Relaxed structures: P6/mmm YbSi2(10-11) on P-62m TaN(10-10)

3 cells of YbSi2(10-11) on 4 of TaN(10-10), with [01-1-1] along [1-216]; the film is strained by −3.1% and −4.5% in the plane and +5.0% along its normal. The learned potential PET-MAD placed the film on the substrate, for up to three pairs of terminations. DFT then relaxed up to 6 Å on each side of the interface, with the rest of the substrate held and the rest of the film rigid, and the same atoms of each slab alone.

The interface (36 N, 30 Si, 36 Ta and 15 Yb atoms), relaxed in r2SCAN+rVV10:
117
Lattice="5.81 5.1927 0 -5.81 5.1927 0 0 0 40.32" pbc="T T F"
N 0.005 1.691 7.154
Ta -4.357 5.429 7.179
Ta -1.452 5.429 7.179
Ta 1.453 5.429 7.179
Ta 4.358 5.429 7.179
N -2.9 6.883 7.154
N 0.005 6.883 7.154
N 2.91 6.883 7.154
N -2.903 4.234 8.105
N 0.002 4.234 8.105
N 2.907 4.234 8.105
N 0.002 9.427 8.105
Ta -1.45 2.652 8.443
Ta 1.455 2.652 8.443
Ta -1.45 7.845 8.443
Ta 1.455 7.845 8.443
N 0.002 2.042 9.938
N -2.903 7.235 9.938
N 0.002 7.235 9.938
N 2.907 7.235 9.938
Ta -5.809 5.192 9.972
Ta -2.904 5.192 9.972
Ta 0.001 5.192 9.972
Ta 2.906 5.192 9.972
Ta -1.452 2.595 11.45
Ta 1.453 2.595 11.45
Ta -1.452 7.788 11.45
Ta 1.453 7.788 11.45
N -2.905 4.173 11.728
N 0 4.173 11.728
N 2.905 4.173 11.728
N 0 9.366 11.728
N 0 1.577 12.693
N -2.905 6.769 12.693
N 0 6.769 12.693
N 2.905 6.769 12.693
Ta -4.358 5.193 12.96
Ta -1.453 5.193 12.96
Ta 1.452 5.193 12.96
Ta 4.357 5.193 12.96
N -0.001 4.632 14.448
N 2.91 4.634 14.449
Ta -2.905 2.601 14.453
Ta 0 2.596 14.458
Ta 2.907 2.599 14.455
N -2.908 4.636 14.455
Ta 0.001 7.792 14.457
N 0.002 9.827 14.462
Ta 1.453 5.191 15.943
Ta -4.358 5.193 15.973
Ta -1.452 5.193 15.953
Ta 4.361 5.192 15.965
N 0.002 1.568 16.215
N -2.905 6.765 16.201
N 0.001 6.77 16.205
N 2.906 6.769 16.197
N -2.902 4.18 17.2
N 0 4.158 17.165
N 2.906 4.159 17.16
N 0.001 9.386 17.254
Ta -1.445 2.58 17.48
Ta 1.448 2.574 17.479
Ta -1.453 7.776 17.485
Ta 1.453 7.777 17.482
N 2.903 7.258 18.85
Ta -2.838 5.294 18.915
Ta 0.04 5.286 18.869
Ta 2.851 5.289 18.853
N -0.001 7.248 18.892
N -2.906 7.252 18.878
Ta -0.032 0.09 19.032
N -0.006 2.056 18.969
Yb 1.671 2.474 20.799
Yb -1.913 2.417 20.869
Si -4.082 4.451 20.952
Si 3.848 4.527 20.999
Si -0.22 4.57 21.243
Yb -0.202 7.606 21.192
Si 1.826 5.545 21.54
Si -2.209 5.528 21.798
Si -0.094 0.239 21.916
Si -0.149 2.042 23.347
Si 1.802 7.117 23.329
Si -2.101 7.178 23.415
Yb -4.031 4.877 23.997
Yb -0.154 4.911 24.018
Yb 3.719 4.892 23.96
Si -2.1 2.606 24.44
Si 1.774 2.599 24.475
Si -0.125 7.797 24.452
Si -2.09 4.214 26.115
Si 1.783 4.214 26.115
Si -0.154 9.406 26.115
Yb -0.153 1.929 26.637
Yb -2.09 7.121 26.637
Yb 1.784 7.121 26.637
Si -4.026 4.846 27.161
Si -0.153 4.846 27.161
Si 3.72 4.846 27.161
Si -4.024 6.352 28.933
Si -0.151 6.352 28.933
Si 3.723 6.352 28.933
Yb -2.086 4.075 29.423
Yb 1.787 4.075 29.423
Yb -0.149 9.268 29.423
Si -0.151 1.819 29.978
Si -2.088 7.012 29.978
Si 1.786 7.012 29.978
Si -0.148 3.309 31.738
Si -2.085 8.502 31.738
Si 1.788 8.502 31.738
Yb -4.022 6.186 32.218
Yb -0.148 6.186 32.218
Yb 3.725 6.186 32.218
Si -2.086 3.939 32.841
Si 1.788 3.938 32.841
Si -0.149 9.131 32.841

The strained slab of P6/mmm YbSi2(10-11) alone (30 Si and 15 Yb atoms), relaxed in r2SCAN+rVV10:
45
Lattice="5.81 5.1927 0 -5.81 5.1927 0 0 0 25.6" pbc="T T F"
Si -4.022 4.523 6.795
Si -0.149 4.523 6.795
Si 3.725 4.523 6.795
Yb -2.085 2.302 7.525
Yb 1.788 2.302 7.525
Yb -0.149 7.494 7.525
Si -2.085 5.193 7.912
Si 1.788 5.193 7.912
Si 5.661 5.193 7.912
Si -0.149 1.558 9.618
Si -2.085 6.751 9.618
Si 1.788 6.751 9.618
Yb -4.022 4.534 10.146
Yb -0.149 4.534 10.146
Yb 3.725 4.534 10.146
Si -2.085 2.292 10.601
Si 1.788 2.292 10.601
Si -0.149 7.484 10.601
Si -2.086 3.876 12.268
Si 1.788 3.876 12.268
Si -0.149 9.069 12.268
Yb -0.148 1.591 12.79
Yb -2.085 6.784 12.79
Yb 1.788 6.784 12.79
Si -4.022 4.509 13.314
Si -0.148 4.509 13.314
Si 3.725 4.509 13.314
Si -4.019 6.015 15.087
Si -0.146 6.015 15.087
Si 3.727 6.015 15.087
Yb -2.082 3.737 15.576
Yb 1.792 3.737 15.576
Yb -0.145 8.93 15.576
Si -0.146 1.482 16.131
Si -2.083 6.675 16.131
Si 1.79 6.675 16.131
Si -0.144 2.971 17.891
Si -2.08 8.164 17.891
Si 1.793 8.164 17.891
Yb -4.017 5.849 18.372
Yb -0.144 5.849 18.372
Yb 3.73 5.849 18.372
Si -2.081 3.601 18.994
Si 1.792 3.601 18.994
Si -0.144 8.794 18.994

The interface (36 N, 30 Si, 36 Ta and 15 Yb atoms), relaxed in r2SCAN+rVV10:
117
Lattice="5.81 5.1927 0 -5.81 5.1927 0 0 0 40.32" pbc="T T F"
Ta -2.898 2.646 7.102
Ta 0.007 2.646 7.102
Ta 2.912 2.646 7.102
Ta 0.007 7.839 7.102
N -2.902 4.528 7.24
N 0.003 4.528 7.24
N 2.908 4.528 7.24
N 0.003 9.721 7.24
Ta -4.354 5.159 8.596
Ta -1.449 5.159 8.596
Ta 1.456 5.159 8.596
Ta 4.361 5.159 8.596
N 0.003 1.628 8.822
N -2.902 6.821 8.822
N 0.003 6.821 8.822
N 2.908 6.821 8.822
N -2.902 4.198 9.908
N 0.003 4.198 9.908
N 2.908 4.198 9.908
N 0.003 9.39 9.908
Ta -1.45 2.612 10.131
Ta 1.455 2.612 10.131
Ta -1.45 7.804 10.131
Ta 1.455 7.804 10.131
Ta 0.002 0.012 11.647
N 0.002 2.032 11.626
Ta -2.903 5.205 11.647
Ta 0.002 5.205 11.647
Ta 2.907 5.205 11.647
N -2.903 7.225 11.626
N 0.002 7.225 11.626
N 2.907 7.225 11.626
Ta -1.453 2.596 13.137
Ta 1.452 2.596 13.137
Ta -1.453 7.789 13.137
Ta 1.452 7.789 13.137
N -2.905 4.173 13.405
N 0 4.173 13.405
N 2.905 4.173 13.405
N 0 9.366 13.405
N 0.004 1.582 14.371
N -2.9 6.77 14.368
N 0.004 6.763 14.358
N 2.908 6.77 14.367
Ta -4.352 5.197 14.638
Ta -1.448 5.186 14.647
Ta 1.457 5.186 14.646
Ta 4.361 5.198 14.637
Ta -2.893 2.593 16.138
N -2.891 4.632 16.142
N 0.01 4.611 16.145
N 2.911 4.635 16.137
Ta -2.894 7.786 16.137
Ta 0.013 7.795 16.103
N 0.01 9.851 16.115
Ta 0.012 2.586 16.157
Ta -4.345 5.236 17.636
Ta 1.478 5.179 17.649
Ta 4.372 5.236 17.635
Ta -1.444 5.172 17.65
N 0.022 6.716 17.828
N 0.017 1.62 17.945
N -2.877 6.768 17.909
N 2.914 6.777 17.912
N -0.005 9.431 18.778
N -2.953 4.233 18.928
N 2.999 4.224 18.912
Ta -1.362 7.843 18.934
Ta 1.411 7.859 18.946
N 0.022 4.214 18.952
Ta -1.476 2.659 19.147
Ta 1.526 2.667 19.125
Si 0.092 1.466 20.958
Si -2 6.898 21.125
Si 2.228 6.855 21.064
Yb 3.891 4.74 21.167
Yb -3.648 4.753 21.192
Yb 0.095 4.902 21.201
Si 0.117 7.838 21.348
Si -1.693 2.652 21.896
Si 1.884 2.666 21.873
Si 0.128 9.325 23.302
Si -1.819 4.258 23.534
Si 2.062 4.254 23.524
Yb 0.116 1.972 24.016
Yb -1.826 7.182 23.981
Yb 2.068 7.176 23.965
Si 4.069 4.906 24.438
Si -3.823 4.906 24.452
Si 0.125 4.93 24.501
Si -3.75 6.526 26.125
Si 0.124 6.526 26.125
Si 3.997 6.526 26.125
Yb -1.812 4.241 26.647
Yb 2.061 4.241 26.647
Yb 0.124 9.434 26.647
Si 0.124 1.966 27.171
Si -1.813 7.159 27.171
Si 2.061 7.159 27.171
Si -3.747 3.472 28.944
Si 0.127 3.472 28.944
Si -1.81 8.665 28.944
Yb -3.746 6.388 29.433
Yb 0.128 6.388 29.433
Yb 4.001 6.388 29.433
Si -1.81 4.132 29.988
Si 2.063 4.132 29.988
Si 0.126 9.325 29.988
Si 0.129 0.429 31.748
Si -1.808 5.622 31.748
Si 2.066 5.622 31.748
Yb 0.129 3.306 32.228
Yb -1.808 8.499 32.228
Yb 2.066 8.499 32.228
Si -3.745 6.251 32.851
Si 0.128 6.251 32.851
Si 4.002 6.251 32.851

The interface (36 N, 30 Si, 36 Ta and 15 Yb atoms), relaxed in r2SCAN+rVV10:
117
Lattice="5.81 5.1927 0 -5.81 5.1927 0 0 0 40.32" pbc="T T F"
N -2.9 4.114 6.953
N 0.005 4.114 6.953
N 2.91 4.114 6.953
N 0.005 9.307 6.953
Ta -1.448 2.806 7.335
Ta 1.457 2.806 7.335
Ta -1.448 7.999 7.335
Ta 1.457 7.999 7.335
Ta 0.001 0.018 8.609
Ta -2.904 5.21 8.609
Ta 0.001 5.21 8.609
Ta 2.906 5.21 8.609
N 0.004 2.041 8.699
N -2.901 7.234 8.699
N 0.004 7.234 8.699
N 2.909 7.234 8.699
Ta -1.451 2.601 10.201
Ta 1.454 2.6 10.201
Ta -1.451 7.793 10.201
Ta 1.454 7.793 10.201
N -2.904 4.197 10.404
N 0.001 4.197 10.404
N 2.906 4.197 10.404
N 0.001 9.389 10.404
N 0.001 1.585 11.43
N -2.904 6.778 11.43
N 0.001 6.778 11.43
N 2.906 6.778 11.43
Ta -4.357 5.196 11.671
Ta -1.452 5.196 11.671
Ta 1.453 5.196 11.671
Ta 4.358 5.196 11.671
Ta -2.905 2.596 13.184
Ta 0 2.596 13.184
Ta 2.905 2.596 13.184
N -2.905 4.636 13.184
N 0 4.636 13.184
N 2.905 4.636 13.184
Ta 0 7.789 13.184
N 0 9.829 13.184
Ta -4.358 5.181 14.691
Ta -1.451 5.183 14.692
Ta 1.452 5.188 14.693
Ta 4.356 5.183 14.692
N -0.008 1.563 14.926
N -2.898 6.756 14.925
N 0.006 6.762 14.942
N 2.899 6.763 14.943
N -2.906 4.176 15.937
N 0.001 4.18 15.934
N 2.904 4.181 15.934
N 0.001 9.368 15.937
Ta 1.452 2.581 16.125
Ta -1.461 2.583 16.166
Ta -1.444 7.776 16.163
Ta 1.452 7.777 16.196
N -0.023 2.002 17.614
N -2.882 7.193 17.607
Ta -2.901 5.157 17.744
Ta 0 5.185 17.74
Ta 2.904 5.188 17.74
N 0.012 7.224 17.693
N 2.892 7.226 17.695
Ta -0.004 10.352 17.744
Ta 1.458 2.645 18.959
Ta -1.428 2.689 19.114
Ta -1.479 7.883 19.101
Ta 1.45 7.837 19.238
N -2.886 4.096 19.424
N 0.068 4.081 19.403
N 2.835 4.085 19.406
N -0.023 9.291 19.424
Si 3.278 6.475 20.942
Si -0.424 6.487 20.954
Si 1.411 1.445 21.161
Yb 1.421 4.453 21.378
Yb -2.503 4.536 21.592
Yb -0.46 9.721 21.587
Si -2.344 7.473 21.934
Si -0.633 2.282 21.956
Si 1.431 7.439 22.042
Si -0.525 3.821 23.685
Si 3.369 3.814 23.674
Si 1.421 9.007 23.765
Yb 1.42 1.586 24.15
Yb -0.503 6.774 24.185
Yb 3.346 6.775 24.19
Si -2.439 4.53 24.717
Si 1.425 4.53 24.665
Si -0.532 9.722 24.715
Si -0.515 0.946 26.345
Si -2.452 6.139 26.345
Si 1.422 6.138 26.345
Yb -0.514 3.854 26.867
Yb 3.359 3.853 26.867
Yb 1.422 9.046 26.867
Si 1.422 1.578 27.391
Si -0.514 6.771 27.391
Si 3.359 6.771 27.391
Si -2.449 3.084 29.163
Si 1.425 3.084 29.163
Si -0.512 8.277 29.163
Yb -0.511 0.807 29.653
Yb -2.448 6 29.653
Yb 1.426 6 29.653
Si -0.512 3.744 30.208
Si 3.361 3.744 30.208
Si 1.424 8.937 30.208
Si -4.383 5.234 31.968
Si -0.51 5.234 31.968
Si 3.364 5.234 31.968
Yb -2.446 2.919 32.448
Yb 1.427 2.919 32.448
Yb -0.51 8.111 32.448
Si -0.51 0.671 33.071
Si -2.447 5.863 33.071
Si 1.426 5.863 33.071
